Relaxed structures: amorphous SiO2/HfO2 with an oxide layer of 75% U and 25% Sr

Each slab has the added oxide between SiO2 below and HfO2 above. Learned potentials melted, quenched and relaxed it. DFT then relaxed only its middle, for up to 12 steps.

A slab (Hf24O116Si24Sr2U6), relaxed in r2SCAN:
172
Lattice="10.5 0 0 0 10.5 0 0 0 30" pbc="T T F"
O 0.204 5.249 5.084
O 2.096 7.242 5.217
O 9.776 2.42 5.338
O 10 7.893 5.439
O 7.37 8.236 5.422
O 7.091 1.838 5.484
O 8.949 10.359 5.548
O 4.869 7.239 5.553
Si 0.604 6.722 5.704
Si 10.411 3.842 5.92
Si 8.625 1.405 5.97
Si 8.78 8.806 6.02
O 4.255 3.054 6.089
Si 3.409 7.758 6.062
O 3.461 9.398 6.086
Si 6.324 7.329 6.274
Si 5.748 2.313 6.372
O 1.421 3.504 6.503
O 7.015 5.874 6.464
O 9.135 4.276 6.833
O 5.224 0.851 6.893
Si 2.862 2.906 7.01
Si 3.783 0.12 7.117
O 2.651 1.291 7.08
O 6.499 3.457 7.244
Si 7.624 4.631 7.288
O 0.657 6.54 7.321
O 3.221 7.095 7.54
O 8.755 1.414 7.613
O 6.136 8.044 7.738
O 8.639 8.682 7.669
Si 1.826 6.92 8.363
O 3.176 3.6 8.469
Si 7.291 8.768 8.628
O 3.758 9.966 8.578
O 7.843 4.937 8.851
O 7.026 10.352 8.876
O 1.259 0.184 8.965
Si 8.14 0.988 9.021
O 1.738 5.659 9.32
O 1.736 8.24 9.269
O 0.186 2.596 9.385
Si 2.42 9.689 9.437
O 7.696 2.353 9.712
Si 0.225 1.039 9.801
Si 2.741 4.507 9.783
O 9.31 0.261 9.861
O 7.565 8.084 10.065
Si 8.014 3.891 10.151
O 3.875 5.386 10.614
O 1.95 3.669 10.89
O 2.775 10.041 10.95
Si 0.424 3.094 11.049
O 9.472 4.036 10.965
O 5.2 7.654 10.971
O 6.827 3.979 11.297
O 0.518 1.385 11.374
Si 6.716 8.015 11.44
Si 4.079 6.664 11.597
O 2.869 7.674 12.006
O 6.776 9.473 12.203
Si 2.922 9.282 12.348
O 7.188 6.824 12.437
O 5.906 1.494 12.562
Si 6.741 2.928 12.595
O 0.495 3.23 12.815
O 8.268 2.565 12.925
O 4.317 9.81 13.019
O 4.598 6.162 13.079
Si 5.805 10.449 13.108
O 10.276 5.894 13.172
O 1.787 9.724 13.396
Sr 9.965 0.741 13.501
O 6.071 3.933 13.718
U 9.643 4.33 13.776
U 6.282 5.985 14.177
O 6.23 10.367 14.683
O 8.021 5.383 14.776
O 6.796 7.863 14.927
O 9.339 2.8 15.085
O 1.406 7.765 15.261
O 4.047 8.072 15.497
O 0.529 0.126 15.588
U 2.27 9.462 15.566
Si 6.973 9.312 15.711
O 8.439 9.952 15.914
O 10.39 4.836 16.094
O 3.084 0.498 16.181
O 5.38 5.832 16.311
O 9.37 7.518 16.49
U 0.401 6.75 16.974
U 9.057 3.467 17.135
U 4.639 7.355 17.247
O 6.382 8.934 17.203
O 2.048 5.928 17.309
Hf 9.896 10.352 17.251
O 10.23 1.861 17.403
O 7.545 2.168 17.461
O 8.008 5.097 17.476
O 0.935 8.932 17.482
O 3.446 8.758 17.886
Sr 2.1 2.008 18.194
O 8.551 10.437 18.883
O 0.579 4.064 19.005
O 3.774 6.437 19.017
O 0.566 0.143 19.152
O 6.106 7.127 19.154
O 8.635 7.207 19.16
O 8.578 3.544 19.325
O 6.096 3.719 19.32
O 6.05 0.105 19.363
Hf 7.127 1.891 19.444
O 0.962 7.138 19.373
O 3.236 3.576 19.52
Hf 7.457 5.4 19.479
Hf 7.31 8.874 19.452
Hf 1.955 9.174 19.456
Hf 2.131 5.299 19.649
O 3.109 0.401 19.69
Hf 9.844 0.208 20.773
Hf 10.034 3.618 20.759
Hf 4.724 3.803 20.785
Hf 4.702 7.047 20.782
Hf 9.918 7.201 20.769
O 3.499 8.661 20.752
Hf 4.662 10.458 20.782
O 8.504 1.722 20.918
O 8.809 5.426 20.959
O 8.715 8.935 20.976
O 5.588 1.897 21.148
O 0.613 1.931 21.242
O 6.076 5.429 21.198
O 3.475 5.454 21.245
O 6.026 8.801 21.188
O 0.77 8.975 21.2
O 0.797 5.323 21.262
O 4.824 0.14 22.903
O 10.075 0.141 22.902
O 4.824 3.641 22.905
O 10.075 3.64 22.899
O 4.825 7.139 22.901
O 10.074 7.146 22.901
O 2.103 0.145 23.096
O 7.353 0.138 23.102
O 2.103 3.644 23.098
O 7.351 3.637 23.098
O 2.102 7.146 23.094
O 7.352 7.142 23.1
Hf 0.989 1.894 23.385
Hf 6.237 1.887 23.388
Hf 0.988 5.395 23.382
Hf 6.238 5.389 23.387
Hf 0.986 8.895 23.383
Hf 6.238 8.89 23.388
Hf 3.572 0.141 24.488
Hf 8.826 0.139 24.49
Hf 3.574 3.642 24.489
Hf 8.825 3.639 24.485
Hf 3.572 7.143 24.485
Hf 8.825 7.142 24.488
O 2.427 1.894 24.914
O 4.869 1.89 24.862
O 7.678 1.89 24.915
O 10.12 1.893 24.858
O 2.428 5.395 24.909
O 4.871 5.394 24.861
O 7.68 5.389 24.91
O 10.121 5.394 24.855
O 2.422 8.894 24.913
O 4.863 8.89 24.855
O 7.673 8.891 24.921
O 10.116 8.895 24.857

A slab (Hf24O116Si24Sr2U6), relaxed in r2SCAN:
172
Lattice="10.5 0 0 0 10.5 0 0 0 30" pbc="T T F"
O 7.592 0.254 5.182
O 5.003 0.852 5.173
O 8.409 8.034 5.187
O 10.147 10.115 5.408
O 2.281 0.068 5.459
O 4.732 4.597 5.622
O 7.334 5.437 5.559
O 6.743 2.852 5.728
Si 8.635 9.6 5.71
Si 6.46 1.243 5.843
O 3.147 2.494 5.926
O 2.041 4.934 5.896
Si 3.574 0.929 5.971
O 9.927 5.965 5.992
Si 8.407 6.592 6.018
Si 6.264 4.363 6.178
Si 3.355 4.049 6.311
Si 0.918 10.482 6.357
Si 0.693 5.272 6.763
O 0.814 1.424 7.079
O 8.428 9.501 7.319
O 3.861 0.274 7.446
O 6.341 0.931 7.435
O 0.218 3.897 7.428
O 7.872 6.981 7.51
O 5.873 8.886 7.626
O 0.94 9.397 7.561
O 6.105 4.55 7.809
O 3.555 4.084 7.936
O 1.153 6.205 7.991
Si 7.405 8.448 8.014
Si 5.293 10.36 8.087
Si 0.314 2.493 8.169
O 9.287 2.164 8.562
Si 4.897 4.13 8.85
O 3.006 8.025 8.958
Si 1.54 8.831 9.006
O 4.712 5.721 9.388
O 5.11 0.086 9.644
O 1.154 2.753 9.553
Si 0.865 6.245 9.579
O 7.657 8.535 9.605
O 0.435 7.805 9.699
Si 3.63 6.772 9.889
Si 8.67 1.92 10.054
O 7.234 2.58 10.063
O 4.857 3.17 10.095
O 10.402 5.082 10.188
O 1.696 9.956 10.184
O 2.275 5.963 10.312
O 8.519 0.366 10.492
Si 0.451 3.621 10.749
Si 7.856 9.446 10.925
O 9.607 2.764 11.148
Si 6.078 2.894 11.175
O 4.279 7.386 11.242
Si 5.108 0.125 11.252
O 6.291 9.527 11.556
Si 2.118 9.816 11.763
O 5.631 1.499 11.867
O 3.657 10.351 11.878
O 1.354 3.881 12.041
O 6.521 3.977 12.198
O 8.536 8.797 12.21
O 2.186 8.309 12.393
O 1.056 0.05 12.741
Si 3.508 7.373 12.674
O 2.933 5.91 13.068
Sr 8.405 4.556 13.296
O 7.14 6.663 13.258
Si 1.981 4.636 13.353
U 6.87 8.395 13.69
O 4.543 7.969 13.759
O 2.795 3.563 14.194
O 0.656 5.187 14.182
O 6.383 10.064 14.164
O 10.057 1.614 14.72
U 0.495 10.207 14.784
O 5.022 2.18 14.991
O 9.204 9.525 15.104
O 2.268 0.287 15.21
O 9.084 6.347 15.174
O 1.083 8.171 15.188
O 7.966 3.312 15.532
Sr 4.361 9.342 15.802
U 3.534 2.488 15.895
U 0.254 6.386 15.898
O 6.843 8.189 15.905
U 8.991 2.1 16.429
O 2.187 5.97 16.506
O 1.955 2.763 16.689
O 7.622 0.601 16.786
Hf 8.051 9.153 17.032
O 10.229 0.742 17.174
O 4.361 0.832 17.196
O 10.05 4.303 17.183
O 4.394 4.51 17.156
O 4.381 7.335 17.211
Si 3.611 5.922 17.29
O 9.751 7.815 17.309
O 6.501 9.036 18.591
O 8.789 2.447 18.89
O 6.091 2.557 18.942
O 3.432 5.902 18.959
O 0.828 6.075 18.971
O 8.916 9.55 19.042
Hf 4.775 0.907 19.095
O 0.795 2.506 19.116
O 3.56 2.567 19.096
O 6.014 5.949 19.106
O 8.809 5.968 19.142
O 0.938 9.483 19.052
O 3.834 9.488 19.14
U 10.127 4.29 19.178
Hf 4.999 7.762 19.211
Hf 4.939 4.191 19.319
Hf 10.278 0.687 19.367
Hf 10.209 7.805 19.352
O 6.389 0.612 20.5
Hf 7.467 2.403 20.499
Hf 7.515 9.438 20.528
Hf 2.372 9.489 20.549
Hf 2.26 2.501 20.603
Hf 2.246 6.043 20.604
Hf 7.412 5.99 20.601
O 1.182 0.724 20.829
O 6.426 4.174 20.828
O 1.121 4.304 20.786
O 1.169 7.755 20.842
O 6.368 7.781 20.831
O 3.7 7.653 20.947
O 3.667 0.793 20.975
O 8.932 0.769 20.978
O 8.948 4.15 20.965
O 3.684 4.295 21.004
O 8.927 7.772 20.988
O 2.545 2.487 22.663
O 7.793 2.49 22.674
O 2.542 5.991 22.667
O 7.789 5.993 22.68
O 2.54 9.482 22.663
O 7.787 9.486 22.676
O 5.073 2.486 22.864
O 10.32 2.488 22.868
O 5.072 5.987 22.861
O 10.318 5.988 22.868
O 5.069 9.484 22.869
O 10.316 9.484 22.872
Hf 3.96 0.735 23.146
Hf 3.958 4.236 23.146
Hf 3.955 7.734 23.149
Hf 9.208 0.736 23.158
Hf 9.206 4.237 23.161
Hf 9.202 7.736 23.163
Hf 1.298 2.484 24.252
Hf 6.543 2.485 24.258
Hf 1.293 5.985 24.254
Hf 6.537 5.985 24.261
Hf 1.296 9.482 24.253
Hf 6.541 9.484 24.261
O 2.591 0.733 24.617
O 7.838 0.738 24.629
O 2.591 4.231 24.62
O 7.838 4.233 24.635
O 2.591 7.738 24.627
O 7.838 7.74 24.641
O 0.151 0.736 24.681
O 5.396 0.737 24.68
O 0.15 4.238 24.682
O 5.394 4.238 24.678
O 0.149 7.733 24.685
O 5.394 7.732 24.68

A slab (Hf24O116Si24Sr2U6), relaxed in r2SCAN:
172
Lattice="10.5 0 0 0 10.5 0 0 0 30" pbc="T T F"
O 1.678 7.81 5.147
O 2.26 10.498 5.38
O 1.025 2.388 5.589
O 1.518 5.007 5.645
O 9.948 6.637 5.612
O 4.038 8.484 5.799
O 7.526 5.428 5.918
Si 1.042 6.544 5.928
Si 2.509 8.99 5.905
O 3.497 2.172 6.245
Si 2.102 1.363 6.255
O 5.747 3.474 6.319
O 9.637 4.157 6.338
O 5.216 6.1 6.279
O 5.687 0.768 6.405
Si 0.705 3.779 6.364
Si 9.001 5.64 6.466
Si 6.244 4.941 6.765
Si 4.938 7.596 6.807
Si 4.978 2.168 6.859
O 6.199 8.6 7.079
O 1.365 6.654 7.527
O 2.074 9.091 7.457
Si 6.011 10.142 7.546
O 1.629 1.094 7.803
O 0.963 3.523 7.966
O 8.922 6.267 7.958
O 7.383 0.137 8.214
O 4.189 7.248 8.175
O 9.574 1.588 8.263
O 6.573 4.87 8.372
O 4.911 2.234 8.502
Si 1.471 7.997 8.453
Si 0.591 2.062 8.607
O 4.709 10.22 8.572
O 10.448 8.305 8.88
Si 8.236 1.189 9.082
O 7.483 2.606 9.175
Si 9.395 7.125 9.273
Si 4.699 1.014 9.58
Si 6.944 4.008 9.679
Si 3.804 7.109 9.726
O 2.345 7.804 9.799
O 3.697 5.523 10.048
O 8.222 7.914 10.098
O 0.72 1.68 10.16
O 10.12 6.089 10.313
O 8.498 0.713 10.593
O 5.926 0.751 10.583
O 3.464 1.279 10.588
O 5.64 3.796 10.597
O 7.995 4.735 10.65
O 4.834 7.741 10.815
Si 4.418 4.638 11.182
Si 9.445 4.995 11.313
O 10.277 3.633 11.363
Si 7.186 0.572 11.552
Si 0.271 2.133 11.645
Si 8.09 8.209 11.707
O 3.427 3.612 11.873
Si 3.186 2.027 12.01
O 7.3 9.585 12.147
O 7.015 7.124 12.252
Si 5.399 7.193 12.258
O 4.893 5.624 12.382
O 9.517 8.182 12.446
O 1.654 1.999 12.459
O 9.839 1.382 12.736
O 7.01 1.681 12.698
O 9.388 5.521 12.846
O 1.575 6.177 13.002
O 3.987 1.44 13.286
O 4.802 7.85 13.57
U 0.127 6.941 13.832
Si 6.755 1.885 14.274
O 1.551 8.397 14.478
Sr 3.662 5.947 14.618
Hf 10.174 1.552 14.688
O 5.838 3.17 14.727
O 7.187 5.492 14.797
O 5.941 0.686 14.96
O 1.748 1.087 14.993
O 8.193 2.247 14.955
O 9.419 7.641 15.218
Sr 5.867 8.926 15.313
U 3.781 1.613 15.393
O 3.05 3.618 15.425
O 0.056 3.319 15.551
O 10.143 10.412 15.751
O 1.286 5.778 15.871
Hf 1.489 9.643 15.92
O 3.555 10.194 16.007
U 7.216 4.285 16.096
O 5.304 5.212 16.734
U 1.444 4.104 16.81
O 4.244 7.625 16.84
O 8.978 5.573 16.852
O 7.008 7.591 17.038
O 4.691 1.981 17.172
O 1.928 2.297 17.401
U 9.081 7.393 17.424
O 1.062 8.248 17.386
O 7.558 3.017 17.481
U 5.291 6.751 18.154
O 9.121 9.028 18.299
O 0.275 3.78 18.582
O 2.698 5.454 18.594
O 6.821 5.595 18.803
O 6.623 0.42 18.885
O 2.904 0.461 18.978
O 10.218 6.415 19.011
Hf 1.646 7.228 19.007
O 10.001 1.049 19.094
Hf 4.772 1.52 19.102
Hf 8.085 1.871 19.191
Hf 1.356 2.019 19.419
O 5.926 8.142 19.503
O 3.388 8.037 19.585
O 3.4 2.873 19.732
O 6.178 2.796 19.867
O 8.591 3.474 20.236
O 1.035 8.72 20.274
Hf 10.13 4.83 20.396
Hf 9.917 9.884 20.444
Hf 2.978 4.638 20.508
Hf 6.72 9.649 20.511
Hf 2.882 9.721 20.507
Hf 6.795 4.611 20.55
O 1.202 3.454 20.834
O 4.851 5.46 20.829
O 8.409 8.693 20.763
O 4.784 0.232 20.867
O 1.421 6 20.925
O 1.292 0.633 21.001
O 8.218 0.733 20.952
O 8.378 5.801 21.061
O 3.07 4.679 22.63
O 6.572 4.68 22.631
O 10.072 4.681 22.633
O 3.072 9.93 22.618
O 6.569 9.932 22.619
O 10.072 9.935 22.617
O 3.071 1.956 22.813
O 6.571 1.956 22.817
O 10.071 1.96 22.814
O 3.072 7.203 22.824
O 6.572 7.204 22.823
O 10.072 7.206 22.813
Hf 1.32 0.841 23.1
Hf 4.82 0.84 23.099
Hf 8.321 0.843 23.099
Hf 1.321 6.089 23.113
Hf 4.821 6.09 23.114
Hf 8.322 6.089 23.115
Hf 3.071 3.422 24.209
Hf 6.571 3.422 24.211
Hf 10.072 3.422 24.213
Hf 3.072 8.678 24.205
Hf 6.572 8.678 24.205
Hf 10.072 8.677 24.2
O 1.321 2.272 24.631
O 4.819 2.273 24.629
O 8.321 2.273 24.633
O 1.322 4.715 24.585
O 4.82 4.715 24.584
O 8.32 4.715 24.587
O 1.317 7.528 24.635
O 4.822 7.528 24.638
O 8.325 7.529 24.635
O 1.32 9.968 24.571
O 4.819 9.969 24.572
O 8.318 9.968 24.568

A slab (Hf24O116Si24Sr2U6), relaxed in r2SCAN:
172
Lattice="10.5 0 0 0 10.5 0 0 0 30" pbc="T T F"
O 5.72 2.302 5.119
O 0.426 2.668 5.053
O 3.056 2.138 5.176
O 8.345 2.953 5.206
O 6.562 4.777 5.684
Si 6.883 3.196 5.814
Si 9.728 3.36 5.914
Si 4.426 1.811 5.967
Si 1.737 2.535 6.009
O 10.031 4.957 6.039
O 4.343 6.039 6.008
O 3.531 8.483 6.087
O 1.696 6.511 6.187
O 4.562 0.267 6.343
Si 3.181 6.99 6.589
Si 5.746 5.693 6.733
O 1.871 3.975 6.778
Si 0.891 5.282 6.879
O 1.403 1.349 7.085
O 6.633 6.939 7.221
Si 4.098 9.515 7.21
O 4.299 2.592 7.39
O 6.863 2.815 7.409
O 9.836 2.84 7.468
O 9.449 0.381 7.943
Si 0.095 1.511 8.041
O 5.412 4.876 8.094
O 5.341 8.984 8.099
Si 5.512 3.273 8.209
O 3.284 7.019 8.223
O 7.892 8.933 8.271
O 0.522 5.616 8.418
Si 6.588 8.017 8.425
O 2.936 9.624 8.361
Si 8.633 10.072 9.108
Si 2.864 8.255 9.244
O 0.466 1.775 9.593
O 1.334 7.899 9.626
O 5.593 2.835 9.734
Si 0.699 6.417 9.813
O 6.408 7.218 9.79
O 7.816 0.768 9.868
O 9.179 9.212 10.382
O 9.746 6.666 10.481
O 3.794 8.441 10.532
O 1.622 5.586 10.874
Si 0.561 2.061 11.178
Si 5.919 3.386 11.216
O 6.577 4.875 11.198
Si 6.412 6.494 11.231
Si 8.019 1.161 11.422
Si 9.126 7.893 11.355
O 2.135 1.698 11.541
O 0.242 3.573 11.682
O 9.651 1.311 11.807
O 7.22 2.541 11.781
O 4.971 6.609 11.947
O 7.719 7.227 11.921
O 4.497 3.203 11.993
Si 4.09 7.984 12.076
Si 1.094 4.875 12.243
O 7.333 0.074 12.411
Si 3.555 1.91 12.444
O 4.699 0.767 12.456
O 9.97 8.439 12.63
O 2.652 7.859 12.775
O 5.25 8.886 12.767
O 0.172 5.852 13.132
Si 5.839 10.327 13.177
O 2.208 4.289 13.259
O 2.896 1.929 13.909
U 0.88 7.899 14.072
Sr 8.914 4.601 14.326
Sr 9.221 0.855 14.502
Si 2.021 3.177 14.461
O 0.488 2.693 14.714
O 6.285 10.474 14.696
O 3.51 9.335 15.008
O 0.493 9.723 14.998
O 4.944 2.626 15.129
O 2.041 7.298 15.362
O 9.905 7.568 15.59
O 2.483 3.587 15.945
O 8.848 2.872 16.064
O 0.115 4.983 16.074
O 8.499 9.966 16.267
O 7.964 5.513 16.402
O 4.22 6.459 16.488
U 4.429 2.5 16.84
U 3.47 8.886 16.76
Hf 6.593 10.27 16.762
O 4.516 0.276 16.852
Hf 0.425 3.079 16.927
O 6.539 1.779 17.046
O 5.707 4.326 17.019
Hf 10.241 9.305 16.993
O 5.708 8.398 17.074
U 9.695 6.197 17.319
O 1.749 9.837 17.295
Hf 7.625 3.467 17.545
O 10.138 1.022 17.64
O 2.049 1.918 17.723
O 1.026 7.279 17.672
U 5.523 6.261 17.779
O 8.883 7.807 17.988
O 9.522 4.039 18.297
O 1.348 4.358 18.473
O 3.566 7.776 18.628
O 4.472 2.707 18.756
O 7.159 5.317 18.773
O 7.334 10.098 18.793
O 3.94 5.295 19.034
Hf 2.063 6.205 19.061
O 3.507 10.231 19.112
O 7.821 2.41 19.246
O 10.473 9.522 19.181
U 1.75 0.754 19.294
Hf 8.93 0.866 19.34
O 0.029 6.218 19.757
O 5.973 7.348 19.887
O 0.056 2.011 20.051
Hf 0.058 4.075 20.223
O 2.68 2.064 20.469
Hf 3.767 3.777 20.456
Hf 3.587 8.825 20.519
Hf 7.091 9.009 20.477
Hf 10.438 8.111 20.64
Hf 7.195 5.798 20.687
O 1.968 7.504 20.65
O 8.471 7.464 20.799
O 1.976 4.721 20.936
O 1.901 9.98 21.034
O 8.784 10.116 21.036
O 8.839 4.725 21.077
O 5.455 4.768 21.114
O 5.338 9.769 21.078
O 0.126 3.486 22.71
O 3.628 3.487 22.707
O 7.135 3.484 22.71
O 0.125 8.738 22.699
O 3.627 8.739 22.7
O 7.131 8.733 22.702
O 0.125 0.765 22.894
O 3.629 0.765 22.896
O 7.128 0.761 22.891
O 0.123 6.012 22.902
O 3.625 6.011 22.903
O 7.128 6.011 22.902
Hf 1.873 4.897 23.193
Hf 5.376 4.899 23.194
Hf 8.876 4.894 23.197
Hf 5.377 10.148 23.183
Hf 8.877 10.144 23.18
Hf 1.875 10.15 23.18
Hf 0.125 2.229 24.289
Hf 3.628 2.233 24.289
Hf 7.129 2.227 24.289
Hf 0.124 7.486 24.286
Hf 3.624 7.487 24.286
Hf 7.127 7.484 24.288
O 1.876 1.083 24.709
O 5.381 1.083 24.712
O 8.875 1.078 24.71
O 1.878 3.524 24.664
O 5.375 3.525 24.663
O 8.877 3.521 24.672
O 1.873 6.337 24.716
O 5.376 6.339 24.716
O 8.874 6.335 24.719
O 1.873 8.778 24.652
O 5.372 8.779 24.658
O 8.876 8.776 24.658

A slab (Hf24O116Si24Sr2U6), relaxed in r2SCAN:
172
Lattice="10.5 0 0 0 10.5 0 0 0 31" pbc="T T F"
O 8.34 2.939 5.493
O 9.342 5.638 5.733
O 2.795 9.296 5.923
O 4.373 0.968 6.081
O 0.444 3.66 6.091
O 0.24 7.899 6.057
Si 9.357 4.074 6.179
O 2.63 5.498 6.198
O 7.881 7.636 6.454
O 5.598 9.187 6.503
O 5.832 3.13 6.622
Si 9.432 7.019 6.6
Si 4.148 9.952 6.629
O 2.979 3.093 6.698
Si 1.805 4.212 6.823
O 5.072 6.774 6.791
Si 1.552 8.604 6.796
Si 4.413 2.364 6.93
Si 7.42 2.819 6.902
Si 6.339 7.835 7.068
Si 3.541 6.37 7.246
O 8.438 3.956 7.577
O 2.469 7.542 7.661
O 0.802 9.751 7.66
O 7.462 1.465 7.835
O 9.897 6.681 8.14
O 3.784 10.035 8.221
O 1.189 4.68 8.28
O 4.423 2.023 8.518
O 3.766 5.393 8.521
O 6.7 7.83 8.645
Si 0.62 0.262 8.899
O 9.77 1.144 8.886
O 1.883 1.278 8.899
Si 3.447 0.871 9.083
Si 0.252 5.694 9.141
Si 8.202 1.289 9.289
Si 4.408 5.198 10.018
O 9.718 4.854 10.072
O 7.943 10.395 10.114
O 7.581 2.442 10.21
O 1.065 6.625 10.243
Si 6.567 7.438 10.163
O 5.241 3.845 10.303
O 5.425 6.375 10.331
O 0.546 9.874 10.284
O 7.994 6.794 10.482
O 3.755 0.414 10.587
O 6.047 8.724 10.998
O 3.213 5.52 11.057
Si 8.67 5.49 11.128
O 2.852 8.363 11.135
Si 6.526 3.281 11.19
Si 2.272 6.823 11.334
O 7.503 4.528 11.605
Si 3.194 9.874 11.688
Si 8.237 10.098 11.669
Si 0.464 10.042 11.908
O 8.512 8.567 12.101
O 9.578 0.428 12.168
O 1.901 0.149 12.339
O 6.132 2.541 12.506
O 9.475 5.972 12.479
Si 5.84 9.226 12.517
O 6.961 10.436 12.643
O 0.374 8.725 12.845
O 4.354 9.748 12.801
O 2.09 6.701 12.97
O 6.178 7.958 13.464
U 9.345 7.561 13.739
Sr 7.668 1.881 14.121
O 1.972 4.235 14.069
O 9.762 3.222 14.167
U 2.234 5.89 14.902
O 0.15 6.615 15.007
O 7.755 6.593 15.002
O 8.644 8.972 15.005
O 5.7 9.807 15.234
U 0.499 2.633 15.393
O 9.945 0.787 15.545
O 4.083 6.722 15.46
U 6.296 7.979 15.549
O 1.992 1.773 15.826
O 7.328 1.117 16.44
O 1.44 4.525 16.482
O 9.082 3.367 16.762
O 2.117 7.168 16.776
Hf 9.15 10.061 16.877
Hf 5.522 0.416 17.033
O 4.522 2.165 17.099
Sr 8.566 5.673 17.145
O 6.098 6.726 17.094
O 7.335 9.119 17.313
O 10.466 8.656 17.502
O 4.793 8.925 17.522
O 3.883 4.802 17.746
Hf 4.03 7.045 17.711
Hf 7.931 2.407 18.011
Si 1.01 7.525 17.963
O 0.831 2.589 18.118
Si 4.78 3.454 18.098
O 6.377 3.755 18.09
O 0.31 6.089 18.301
O 9.331 0.855 18.431
U 1.57 4.237 18.611
O 6.284 1.02 18.755
O 2.24 7.944 19.002
O 8.02 6.84 19.159
Hf 6.703 8.405 19.184
O 4.978 7.068 19.523
O 4.155 2.97 19.603
O 3.607 10.354 19.745
O 8.755 3.093 19.764
O 2.387 5.236 19.904
O 8.378 9.286 19.892
Hf 10.412 1.503 20.101
Hf 5.063 1.03 20.423
O 0.96 10.435 20.537
O 1.266 2.989 20.59
Hf 2.468 9.136 20.645
O 0.214 7.224 20.749
O 6.031 9.787 20.71
U 8.913 7.041 21.087
O 6.435 4.918 21.245
O 6.925 7.575 21.335
O 6.729 1.698 21.447
Hf 3.01 3.403 21.505
Hf 7.739 3.539 21.504
Hf 5.148 6.589 21.463
Hf 7.823 10.335 21.547
O 9.273 1.369 21.767
O 3.873 8.247 21.865
O 3.907 1.729 21.966
O 9.152 5 21.954
O 3.933 5.059 22.028
O 9.177 8.815 22.12
O 2.64 3.3 23.649
O 7.892 3.3 23.639
O 7.893 6.799 23.639
O 7.891 10.301 23.64
O 2.642 6.799 23.651
O 2.64 10.302 23.65
O 5.166 3.295 23.845
O 10.419 3.297 23.84
O 5.167 6.795 23.843
O 10.42 6.797 23.838
O 5.166 10.296 23.845
O 10.418 10.295 23.841
Hf 4.053 1.546 24.137
Hf 9.306 1.546 24.125
Hf 4.053 5.045 24.136
Hf 9.305 5.046 24.124
Hf 4.055 8.545 24.135
Hf 9.306 8.545 24.124
Hf 1.388 3.295 25.232
Hf 6.643 3.295 25.226
Hf 1.388 6.795 25.232
Hf 6.642 6.794 25.226
Hf 1.389 10.295 25.233
Hf 6.643 10.294 25.227
O 2.683 1.549 25.609
O 7.936 1.548 25.597
O 2.683 5.046 25.608
O 7.935 5.048 25.595
O 2.683 8.548 25.606
O 7.935 8.547 25.594
O 0.242 1.546 25.652
O 5.496 1.545 25.658
O 0.241 5.047 25.654
O 5.495 5.045 25.657
O 0.241 8.544 25.654
O 5.495 8.544 25.657
